Relaxed structures from a DFT study of the reaction O-H* + O-Mg(C5H5)* → (O)2Mg* + CpH (later ligand exchange; following O-H* + MgCp2 → O-Mg(C5H5)* + CpH; the grafted Mg is bonded to one O and one OH of the surface) on amorphous InGaZnO4 with 6.9 OH per nm²

They can include metastable forms and reference structures, such as a clean host or a free molecule. Learned potentials proposed many of the starting structures, and made any amorphous part.

A slab (C5Ga12H18In12MgO55Zn12), relaxed in r2SCAN+rVV10 with the first 49 atoms held:
115
Lattice="10.829 0 0 0.3179 10.7511 0 0 0 27.5" pbc="T T F"
H 6.159 1.301 6.038
H 9.985 6.903 6
O 6.706 1.677 6.732
H 1.831 8.44 6.737
O 10.09 6.826 6.95
O 8.868 9.608 7.05
H 6.772 5.285 7.134
O 2.513 8.651 7.381
H 3.297 10.146 7.561
Zn 3.717 7.121 7.902
Zn 6.086 3.032 8.03
O 6.423 4.947 7.963
O 2.601 5.678 8.016
In 7.698 0.346 8.124
Zn 0.766 6.134 8.088
Ga 9.493 8.29 8.071
O 3.888 10.652 8.162
O 5.386 7.717 8.442
O 4.489 2.702 9.114
O 0.259 7.92 9.051
O 1.716 3.176 9.243
Zn 1.709 9.127 9.236
Ga 4.83 9.322 9.173
O 7.258 2.042 9.269
In 2.622 1.39 9.402
H 9.552 5.044 9.396
O 10.501 5.272 9.447
O 6.345 10.305 9.376
O 8.415 7.617 9.45
In 3.377 4.463 9.578
In 6.727 6.307 9.645
O 9.246 10.389 9.787
O 0.994 0.127 9.881
O 3.435 8.629 10.243
In 5.629 1.426 10.6
O 8.09 4.944 10.619
O 4.987 5.459 10.582
Ga 10.218 0.599 10.681
O 9.913 2.411 10.734
Zn 8.079 2.971 10.749
In 10.23 7.105 10.838
In 7.68 9.351 10.783
In 0.573 3.853 10.89
O 3.678 0.929 11.12
O 2.184 5.177 11.183
Zn 4.381 7.154 11.381
O 6.287 7.765 11.385
O 6.467 2.804 11.964
Zn 2.419 8.977 11.968
O 0.546 8.517 11.884
O 6.568 0.069 11.979
O 1.542 2.366 12.171
O 10.41 5.546 12.211
Zn 5.693 4.579 12.269
Ga 8.689 4.99 12.44
O 9.966 0.35 12.526
O 8.728 8.31 12.482
Ga 2.901 1.203 12.855
O 3.297 7.326 12.895
Ga 7.061 7.54 13.07
Ga 10.233 9.342 13.076
O 8.919 3.318 13.195
O 7.187 5.721 13.213
In 2.32 5.427 13.288
O 3.085 10.126 13.272
In 10.752 2.196 13.507
In 6.534 1.255 13.611
O 4.295 4.649 13.639
O 4.425 1.692 13.902
O 5.996 8.396 14.278
Zn 4.045 8.529 14.26
O 1.532 1.242 14.534
O 1.037 4.021 14.55
Ga 4.794 3.298 14.74
O 10.717 9.54 14.831
O 1.437 6.537 14.908
Zn 1.848 10.121 14.943
O 6.627 2.948 14.99
Ga 8.417 3.403 15.01
O 7.758 10.729 15.019
H 1.911 7.307 15.324
O 9.678 2.108 15.444
O 9.159 5.009 15.482
Zn 9.219 0.292 15.726
Ga 6.904 9.232 15.65
Ga 0.267 5.319 15.77
O 2.875 8.743 15.753
In 1.74 2.502 16.118
O 8.233 8.071 16.136
O 3.751 3.288 16.291
Zn 10.293 8.452 16.413
Ga 8.542 6.324 16.668
H 3.761 4.109 16.796
O 5.574 9.707 16.873
O 10.375 6.648 16.984
O 2.108 0.696 17.215
O 0.981 4.163 17.172
Mg 3.54 9.555 17.39
O 10.226 10.182 17.357
H 1.336 0.457 17.748
O 7.289 5.54 17.678
H 5.961 9.794 17.752
H 0.624 4.227 18.062
H 6.751 6.171 18.164
H 9.707 10.207 18.164
H 1.628 7.308 18.399
H 4.231 6.666 18.517
C 2.417 7.919 18.819
C 3.787 7.585 18.878
C 2.257 9.202 19.391
C 4.474 8.655 19.5
H 1.319 9.724 19.522
H 5.529 8.68 19.742
C 3.532 9.664 19.808
H 3.738 10.598 20.309

A slab (C5Ga12H18In12MgO55Zn12), relaxed in r2SCAN+rVV10 with the first 49 atoms held:
115
Lattice="10.829 0 0 0.3179 10.7511 0 0 0 27.5" pbc="T T F"
H 6.159 1.301 6.038
H 9.985 6.903 6
O 6.706 1.677 6.732
H 1.831 8.44 6.737
O 10.09 6.826 6.95
O 8.868 9.608 7.05
H 6.772 5.285 7.134
O 2.513 8.651 7.381
H 3.297 10.146 7.561
Zn 3.717 7.121 7.902
Zn 6.086 3.032 8.03
O 6.423 4.947 7.963
O 2.601 5.678 8.016
In 7.698 0.346 8.124
Zn 0.766 6.134 8.088
Ga 9.493 8.29 8.071
O 3.888 10.652 8.162
O 5.386 7.717 8.442
O 4.489 2.702 9.114
O 0.259 7.92 9.051
O 1.716 3.176 9.243
Zn 1.709 9.127 9.236
Ga 4.83 9.322 9.173
O 7.258 2.042 9.269
In 2.622 1.39 9.402
H 9.552 5.044 9.396
O 10.501 5.272 9.447
O 6.345 10.305 9.376
O 8.415 7.617 9.45
In 3.377 4.463 9.578
In 6.727 6.307 9.645
O 9.246 10.389 9.787
O 0.994 0.127 9.881
O 3.435 8.629 10.243
In 5.629 1.426 10.6
O 8.09 4.944 10.619
O 4.987 5.459 10.582
Ga 10.218 0.599 10.681
O 9.913 2.411 10.734
Zn 8.079 2.971 10.749
In 10.23 7.105 10.838
In 7.68 9.351 10.783
In 0.573 3.853 10.89
O 3.678 0.929 11.12
O 2.184 5.177 11.183
Zn 4.381 7.154 11.381
O 6.287 7.765 11.385
O 6.467 2.804 11.964
Zn 2.419 8.977 11.968
O 0.544 8.517 11.885
O 6.568 0.068 11.979
O 1.542 2.365 12.179
O 10.409 5.541 12.21
Zn 5.689 4.581 12.268
Ga 8.69 4.983 12.442
O 9.968 0.351 12.527
O 8.728 8.307 12.482
Ga 2.904 1.206 12.855
O 3.298 7.331 12.895
Ga 7.062 7.529 13.066
Ga 10.231 9.343 13.077
O 8.912 3.309 13.198
O 7.184 5.711 13.209
In 2.313 5.437 13.291
O 3.078 10.133 13.27
In 10.754 2.201 13.516
In 6.55 1.272 13.598
O 4.289 4.651 13.638
O 4.432 1.694 13.9
O 6 8.371 14.282
Zn 4.05 8.543 14.262
O 1.525 1.243 14.553
O 1.035 4.024 14.555
Ga 4.791 3.303 14.737
O 10.703 9.541 14.835
O 1.416 6.55 14.899
Zn 1.839 10.118 14.938
O 7.455 0.005 15.016
O 6.624 2.948 15.002
Ga 8.414 3.413 15.016
H 1.899 7.319 15.315
O 9.682 2.127 15.458
O 9.147 5.032 15.456
Ga 6.894 9.263 15.631
Zn 9.235 0.305 15.734
O 2.851 8.731 15.737
Ga 0.255 5.331 15.766
In 1.729 2.504 16.136
O 8.192 8.1 16.176
O 3.761 3.252 16.298
Zn 10.275 8.465 16.43
O 5.488 9.995 16.639
H 5.379 0.182 16.731
Ga 8.514 6.336 16.655
H 3.814 4.037 16.855
O 10.345 6.656 16.979
O 2.13 0.702 17.244
O 0.967 4.174 17.169
Mg 3.573 9.553 17.355
O 10.237 10.194 17.365
O 7.251 5.509 17.617
H 1.364 0.457 17.782
H 0.645 4.263 18.07
H 4.11 6.535 18.054
H 6.728 6.107 18.159
H 9.71 10.223 18.168
H 1.573 7.346 18.383
C 3.793 7.429 18.577
C 2.456 7.859 18.743
H 5.722 8.348 19.224
C 4.642 8.383 19.183
C 2.479 9.087 19.441
C 3.834 9.417 19.712
H 1.615 9.654 19.757
H 4.182 10.278 20.264

A slab (C5Ga12H18In12MgO55Zn12), relaxed in r2SCAN+rVV10 with the first 49 atoms held:
115
Lattice="10.829 0 0 0.3179 10.7511 0 0 0 27.5" pbc="T T F"
H 6.159 1.301 6.038
H 9.985 6.903 6
O 6.706 1.677 6.732
H 1.831 8.44 6.737
O 10.09 6.826 6.95
O 8.868 9.608 7.05
H 6.772 5.285 7.134
O 2.513 8.651 7.381
H 3.297 10.146 7.561
Zn 3.717 7.121 7.902
Zn 6.086 3.032 8.03
O 6.423 4.947 7.963
O 2.601 5.678 8.016
In 7.698 0.346 8.124
Zn 0.766 6.134 8.088
Ga 9.493 8.29 8.071
O 3.888 10.652 8.162
O 5.386 7.717 8.442
O 4.489 2.702 9.114
O 0.259 7.92 9.051
O 1.716 3.176 9.243
Zn 1.709 9.127 9.236
Ga 4.83 9.322 9.173
O 7.258 2.042 9.269
In 2.622 1.39 9.402
H 9.552 5.044 9.396
O 10.501 5.272 9.447
O 6.345 10.305 9.376
O 8.415 7.617 9.45
In 3.377 4.463 9.578
In 6.727 6.307 9.645
O 9.246 10.389 9.787
O 0.994 0.127 9.881
O 3.435 8.629 10.243
In 5.629 1.426 10.6
O 8.09 4.944 10.619
O 4.987 5.459 10.582
Ga 10.218 0.599 10.681
O 9.913 2.411 10.734
Zn 8.079 2.971 10.749
In 10.23 7.105 10.838
In 7.68 9.351 10.783
In 0.573 3.853 10.89
O 3.678 0.929 11.12
O 2.184 5.177 11.183
Zn 4.381 7.154 11.381
O 6.287 7.765 11.385
O 6.467 2.804 11.964
Zn 2.419 8.977 11.968
O 0.568 8.483 11.895
O 6.592 0.081 11.969
O 1.528 2.349 12.134
Zn 5.716 4.6 12.233
O 10.417 5.539 12.22
Ga 8.697 4.973 12.442
O 10.022 0.341 12.537
O 8.769 8.335 12.452
Ga 2.882 1.186 12.85
O 3.274 7.336 12.898
O 8.917 3.262 13.131
Ga 7.118 7.555 13.088
Ga 10.304 9.341 13.099
O 7.199 5.723 13.214
In 2.247 5.485 13.266
O 2.988 10.127 13.333
In 10.818 2.174 13.538
O 4.227 4.657 13.494
In 6.522 1.252 13.601
O 4.46 1.668 13.824
O 5.939 8.485 14.146
Zn 4.034 8.632 14.162
O 1.732 1.406 14.533
Ga 4.664 3.317 14.602
O 1.081 4.076 14.554
Ga 8.402 3.285 14.922
O 1.226 6.638 14.861
O 10.798 9.591 14.871
O 7.363 0.011 15.068
O 6.568 3.035 15.096
H 1.781 7.297 15.327
Zn 1.883 10.375 15.273
O 9.658 2.023 15.369
O 9.162 4.881 15.352
O 8.255 7.867 15.405
Ga 6.927 9.162 15.546
Zn 9.191 0.252 15.758
Ga 0.198 5.302 15.765
O 2.891 8.74 15.769
In 2.036 2.714 16.124
Zn 10.176 8.338 16.231
O 4.02 3.425 16.298
Ga 8.358 6.248 16.268
H 3.426 8.83 16.568
O 6.726 5.585 16.869
O 10.099 6.58 16.942
O 5.894 8.947 17.024
O 1.718 0.833 17.062
Mg 5.907 3.611 17.078
H 6.14 6.332 17.055
O 0.936 4.219 17.155
H 6.912 0.767 17.276
O 9.848 9.942 17.338
H 5.993 9.631 17.693
H 1.06 0.734 17.757
H 8.777 2.614 17.861
C 6.795 1.579 17.979
H 0.771 4.41 18.081
H 9.239 9.96 18.08
C 7.762 2.59 18.24
H 4.693 1.341 18.673
C 5.621 1.895 18.694
C 7.179 3.519 19.133
C 5.854 3.104 19.402
H 7.658 4.402 19.53
H 5.156 3.598 20.062

A slab (C5Ga12H18In12MgO55Zn12), relaxed in r2SCAN+rVV10 with the first 49 atoms held:
115
Lattice="10.829 0 0 0.3179 10.7511 0 0 0 27.5" pbc="T T F"
H 6.159 1.301 6.038
H 9.985 6.903 6
O 6.706 1.677 6.732
H 1.832 8.44 6.737
O 10.09 6.826 6.95
O 8.868 9.608 7.05
H 6.772 5.285 7.134
O 2.513 8.651 7.381
H 3.297 10.146 7.561
Zn 3.717 7.121 7.902
Zn 6.086 3.032 8.03
O 6.423 4.947 7.963
O 2.601 5.678 8.016
In 7.698 0.346 8.124
Zn 0.766 6.134 8.088
Ga 9.493 8.29 8.071
O 3.888 10.652 8.162
O 5.386 7.717 8.442
O 4.489 2.702 9.114
O 0.259 7.92 9.051
O 1.716 3.176 9.243
Zn 1.709 9.127 9.236
Ga 4.83 9.322 9.173
O 7.258 2.042 9.269
In 2.622 1.39 9.402
H 9.552 5.044 9.396
O 10.501 5.272 9.447
O 8.415 7.617 9.45
O 6.345 10.305 9.376
In 3.377 4.463 9.578
In 6.727 6.307 9.645
O 9.246 10.39 9.787
O 0.994 0.127 9.881
O 3.435 8.628 10.243
In 5.629 1.426 10.6
O 8.09 4.944 10.619
O 4.987 5.459 10.582
Ga 10.218 0.599 10.681
O 9.913 2.411 10.734
Zn 8.079 2.971 10.749
In 10.23 7.105 10.838
In 7.68 9.351 10.783
In 0.573 3.853 10.89
O 3.678 0.929 11.12
O 2.184 5.177 11.183
Zn 4.381 7.154 11.381
O 6.286 7.765 11.385
O 6.467 2.804 11.964
Zn 2.419 8.978 11.968
O 0.555 8.521 11.875
O 6.572 0.078 11.977
O 10.415 5.546 12.209
O 1.531 2.35 12.279
Zn 5.671 4.571 12.295
Ga 8.688 4.988 12.433
O 8.754 8.317 12.436
O 9.993 0.358 12.532
Ga 2.931 1.227 12.826
O 3.268 7.349 12.889
Ga 7.107 7.547 13.09
Ga 10.243 9.348 13.065
O 8.93 3.312 13.165
O 7.18 5.72 13.203
In 2.273 5.449 13.283
O 2.955 10.182 13.322
In 6.48 1.277 13.604
In 10.752 2.171 13.616
O 4.229 4.637 13.616
O 4.393 1.707 13.885
O 5.941 8.51 14.117
Zn 4.055 8.604 14.158
O 0.992 4.097 14.548
Ga 4.709 3.331 14.801
O 1.228 6.653 14.787
O 10.721 9.602 14.823
O 1.428 1.293 14.879
O 6.563 2.98 14.946
Ga 8.337 3.404 14.949
Zn 1.798 10.175 14.984
O 7.326 0.048 15.084
H 1.782 7.276 15.296
O 9.07 5 15.433
O 9.567 2.132 15.452
O 8.236 7.951 15.466
Ga 6.885 9.203 15.55
Ga 10.958 5.402 15.725
O 2.881 8.73 15.735
Zn 9.121 0.346 15.776
In 1.801 2.811 16.174
Zn 10.148 8.449 16.26
O 3.821 3.306 16.362
Ga 8.383 6.388 16.457
H 3.454 8.892 16.497
O 10.182 6.706 16.936
O 5.689 9.13 16.919
O 0.859 4.403 17.164
O 9.907 10.068 17.339
H 6.833 0.935 17.389
O 6.994 5.966 17.493
H 5.727 9.908 17.485
H 6.393 6.716 17.578
H 6.945 3.58 17.875
O 2.371 1.763 17.95
Mg 4.226 2.353 18.007
H 0.488 4.504 18.042
H 9.337 10.087 18.111
C 6.376 1.441 18.231
H 1.783 1.232 18.485
C 6.451 2.834 18.479
C 5.578 0.856 19.255
H 5.674 10.557 19.392
C 5.696 3.112 19.644
C 5.158 1.891 20.124
H 5.578 4.086 20.096
H 4.551 1.765 21.009

A slab (Ga12H12In12MgO55Zn12), relaxed in r2SCAN+rVV10 with the first 49 atoms held:
104
Lattice="10.829 0 0 0.3179 10.7511 0 0 0 27.5" pbc="T T F"
H 6.159 1.301 6.038
H 9.985 6.903 6
O 6.706 1.677 6.732
H 1.832 8.44 6.737
O 10.09 6.826 6.95
O 8.868 9.608 7.05
H 6.772 5.285 7.134
O 2.513 8.651 7.381
H 3.297 10.146 7.561
Zn 3.717 7.121 7.902
Zn 6.086 3.032 8.03
O 6.423 4.947 7.963
O 2.601 5.678 8.016
In 7.698 0.346 8.124
Zn 0.766 6.134 8.088
Ga 9.493 8.29 8.071
O 3.888 10.652 8.162
O 5.386 7.717 8.442
O 4.489 2.702 9.114
O 0.259 7.92 9.051
O 1.716 3.176 9.243
Zn 1.709 9.127 9.236
Ga 4.83 9.322 9.173
O 7.258 2.042 9.269
In 2.622 1.39 9.402
H 9.552 5.044 9.396
O 10.501 5.272 9.447
O 8.415 7.617 9.45
O 6.345 10.305 9.376
In 3.377 4.463 9.578
In 6.727 6.307 9.645
O 9.246 10.39 9.787
O 0.994 0.127 9.881
O 3.435 8.628 10.243
In 5.629 1.426 10.6
O 8.09 4.944 10.619
O 4.987 5.459 10.582
Ga 10.218 0.599 10.681
O 9.913 2.411 10.734
Zn 8.079 2.971 10.749
In 10.23 7.105 10.838
In 7.68 9.351 10.783
In 0.573 3.853 10.89
O 3.678 0.929 11.12
O 2.184 5.177 11.183
Zn 4.381 7.154 11.381
O 6.286 7.765 11.385
O 6.467 2.804 11.964
Zn 2.419 8.978 11.968
O 0.563 8.506 11.826
O 6.688 0.147 12.003
O 10.402 5.449 12.218
O 1.563 2.297 12.259
Zn 5.754 4.598 12.257
O 10.003 0.316 12.536
O 8.758 8.291 12.473
Ga 2.969 1.204 12.766
Ga 8.794 4.905 12.943
O 3.372 7.42 12.962
Ga 7.085 7.544 13.048
Ga 10.263 9.307 13.083
O 7.132 5.732 13.212
O 8.86 3.034 13.27
In 2.349 5.406 13.27
O 2.79 10.239 13.315
In 7.298 1.522 13.448
In 10.74 2.228 13.482
O 4.23 4.478 13.523
O 4.167 1.446 14.12
Zn 4.178 8.79 14.085
O 6.114 8.658 14.17
O 1.068 3.96 14.47
Ga 4.659 3.175 14.725
H 1.069 7.382 14.684
O 11.054 8.958 14.693
O 8.102 0.099 14.801
O 6.492 2.882 14.92
O 9.137 5.155 14.888
O 1.407 6.473 14.854
Zn 1.652 10.233 14.937
O 0.466 1.203 15.208
Ga 7.17 9.611 15.366
Ga 10.927 5.303 15.606
O 3.434 9.584 15.743
Ga 7.825 3.785 15.849
Mg 3.928 0.782 16.119
Zn 9.443 0.897 16.072
O 8.151 8.244 16.056
In 1.69 2.732 16.222
O 3.747 2.886 16.269
Ga 8.386 6.427 16.274
Zn 10.142 8.536 16.367
O 6.065 10.718 16.431
H 3.414 9.043 16.539
O 8.994 2.639 16.582
H 6.342 0.678 16.708
O 7.179 5.22 16.755
O 10.169 6.662 16.754
H 10.266 3.502 17.03
O 0.308 4.036 17.056
O 2.307 0.992 17.301
O 10.425 10.225 17.267
H 1.589 0.397 17.538
H 10.111 10.269 18.174

A slab (Ga12H12In12MgO55Zn12), relaxed in r2SCAN+rVV10 with the first 49 atoms held:
104
Lattice="10.829 0 0 0.3179 10.7511 0 0 0 27.5" pbc="T T F"
H 6.159 1.301 6.038
H 9.985 6.903 6
O 6.706 1.677 6.732
H 1.832 8.44 6.737
O 10.09 6.826 6.95
O 8.868 9.608 7.05
H 6.772 5.285 7.134
O 2.513 8.651 7.381
H 3.297 10.146 7.561
Zn 3.717 7.121 7.902
Zn 6.086 3.032 8.03
O 6.423 4.947 7.963
O 2.601 5.678 8.016
In 7.698 0.346 8.124
Zn 0.766 6.134 8.088
Ga 9.493 8.29 8.071
O 3.888 10.652 8.162
O 5.386 7.717 8.442
O 4.489 2.702 9.114
O 0.259 7.92 9.051
O 1.716 3.176 9.243
Zn 1.709 9.127 9.236
Ga 4.83 9.322 9.173
O 7.258 2.042 9.269
In 2.622 1.39 9.402
H 9.552 5.044 9.396
O 10.501 5.272 9.447
O 8.415 7.617 9.45
O 6.345 10.305 9.376
In 3.377 4.463 9.578
In 6.727 6.307 9.645
O 9.246 10.39 9.787
O 0.994 0.127 9.881
O 3.435 8.628 10.243
In 5.629 1.426 10.6
O 8.09 4.944 10.619
O 4.987 5.459 10.582
Ga 10.218 0.599 10.681
O 9.913 2.411 10.734
Zn 8.079 2.971 10.749
In 10.23 7.105 10.838
In 7.68 9.351 10.783
In 0.573 3.853 10.89
O 3.678 0.929 11.12
O 2.184 5.177 11.183
Zn 4.381 7.154 11.381
O 6.286 7.765 11.385
O 6.467 2.804 11.964
Zn 2.419 8.978 11.968
O 0.552 8.551 11.814
O 6.672 0.132 12.002
Zn 5.785 4.6 12.201
O 10.444 5.476 12.195
O 1.489 2.262 12.342
O 8.76 8.269 12.456
O 9.899 0.347 12.565
Ga 2.947 1.2 12.785
Ga 8.797 4.933 12.804
O 3.336 7.398 12.924
Ga 7.095 7.511 13.029
O 8.842 3.085 13.135
Ga 10.239 9.328 13.073
In 2.352 5.432 13.25
O 7.144 5.705 13.205
O 2.906 10.195 13.345
In 7.367 1.478 13.412
O 4.271 4.584 13.471
In 10.687 2.272 13.673
O 4.159 1.556 14.122
Zn 4.174 8.695 14.125
O 6.103 8.554 14.166
O 1.11 3.967 14.51
Ga 4.737 3.297 14.642
H 1.025 7.405 14.602
O 10.995 8.969 14.694
O 9.223 5.214 14.796
O 1.417 6.53 14.826
O 7.996 0.031 14.86
O 6.532 2.817 14.89
Zn 1.758 10.091 14.966
O 0.692 1.091 15.223
Ga 7.139 9.491 15.389
Ga 8.02 3.71 15.592
Ga 0.171 5.309 15.59
O 9.393 2.559 15.784
O 3.19 8.982 15.818
Zn 9.536 0.717 16.002
Mg 4.318 1.129 16.136
H 2.83 8.131 16.101
O 8.133 8.126 16.086
In 1.839 2.671 16.157
O 3.878 3.1 16.238
Ga 8.425 6.317 16.258
Zn 10.129 8.442 16.356
O 5.779 10.287 16.421
H 5.135 9.609 16.68
O 7.389 4.961 16.758
O 10.195 6.576 16.81
O 0.866 4.279 17.078
O 2.686 0.984 17.211
O 10.357 10.128 17.292
H 2.121 0.238 17.428
H 0.4 4.355 17.914
H 9.95 10.185 18.16

A slab (Ga12H12In12MgO55Zn12), relaxed in r2SCAN+rVV10 with the first 49 atoms held:
104
Lattice="10.829 0 0 0.3179 10.7511 0 0 0 27.5" pbc="T T F"
H 6.159 1.301 6.038
H 9.985 6.903 6
O 6.706 1.677 6.732
H 1.832 8.44 6.737
O 10.09 6.826 6.95
O 8.868 9.608 7.05
H 6.772 5.285 7.134
O 2.513 8.651 7.381
H 3.297 10.146 7.561
Zn 3.717 7.121 7.902
Zn 6.086 3.032 8.03
O 6.423 4.947 7.963
O 2.601 5.678 8.016
In 7.698 0.346 8.124
Zn 0.766 6.134 8.088
Ga 9.493 8.29 8.071
O 3.888 10.652 8.162
O 5.386 7.717 8.442
O 4.489 2.702 9.114
O 0.259 7.92 9.051
O 1.716 3.176 9.243
Zn 1.709 9.127 9.236
Ga 4.83 9.322 9.173
O 7.258 2.042 9.269
In 2.622 1.39 9.402
H 9.552 5.044 9.396
O 10.501 5.272 9.447
O 8.415 7.617 9.45
O 6.345 10.305 9.376
In 3.377 4.463 9.578
In 6.727 6.307 9.645
O 9.246 10.39 9.787
O 0.994 0.127 9.881
O 3.435 8.628 10.243
In 5.629 1.426 10.6
O 8.09 4.944 10.619
O 4.987 5.459 10.582
Ga 10.218 0.599 10.681
O 9.913 2.411 10.734
Zn 8.079 2.971 10.749
In 10.23 7.105 10.838
In 7.68 9.351 10.783
In 0.573 3.853 10.89
O 3.678 0.929 11.12
O 2.184 5.177 11.183
Zn 4.381 7.154 11.381
O 6.286 7.765 11.385
O 6.467 2.804 11.964
Zn 2.419 8.978 11.968
O 0.548 8.526 11.881
O 6.57 0.071 11.966
O 1.551 2.362 12.215
O 10.412 5.54 12.203
Zn 5.678 4.572 12.292
Ga 8.688 4.986 12.438
O 9.991 0.358 12.533
O 8.744 8.295 12.466
Ga 2.928 1.217 12.855
O 3.318 7.357 12.915
Ga 7.074 7.535 13.066
Ga 10.222 9.348 13.073
O 8.919 3.31 13.184
O 7.173 5.712 13.192
In 2.311 5.456 13.278
O 3.027 10.144 13.308
In 6.587 1.28 13.59
In 10.761 2.205 13.55
O 4.25 4.598 13.641
O 4.458 1.611 13.919
Zn 4.136 8.638 14.195
O 6.035 8.401 14.257
O 1.016 4.095 14.532
O 1.525 1.284 14.665
Ga 4.756 3.285 14.794
O 1.285 6.637 14.778
O 10.715 9.547 14.83
Zn 1.775 10.148 14.912
O 7.852 10.736 14.931
O 6.622 2.965 14.968
Ga 8.392 3.464 14.997
H 1.803 7.304 15.272
O 9.095 5.126 15.357
O 9.672 2.205 15.472
Zn 9.23 0.38 15.728
Ga 10.988 5.426 15.702
O 2.853 8.725 15.723
Ga 6.793 9.388 15.673
In 1.758 2.746 16.125
O 8.097 8.182 16.225
O 3.85 2.887 16.303
Zn 10.128 8.548 16.433
H 3.443 8.983 16.449
Mg 4.048 0.918 16.538
O 5.343 10.076 16.459
Ga 8.438 6.402 16.604
O 10.268 6.733 16.938
O 0.858 4.338 17.128
O 10.308 10.28 17.333
O 2.261 1.058 17.386
O 7.269 5.432 17.547
H 1.551 0.462 17.643
H 0.618 4.503 18.042
H 6.575 5.949 17.962
H 9.841 10.39 18.165
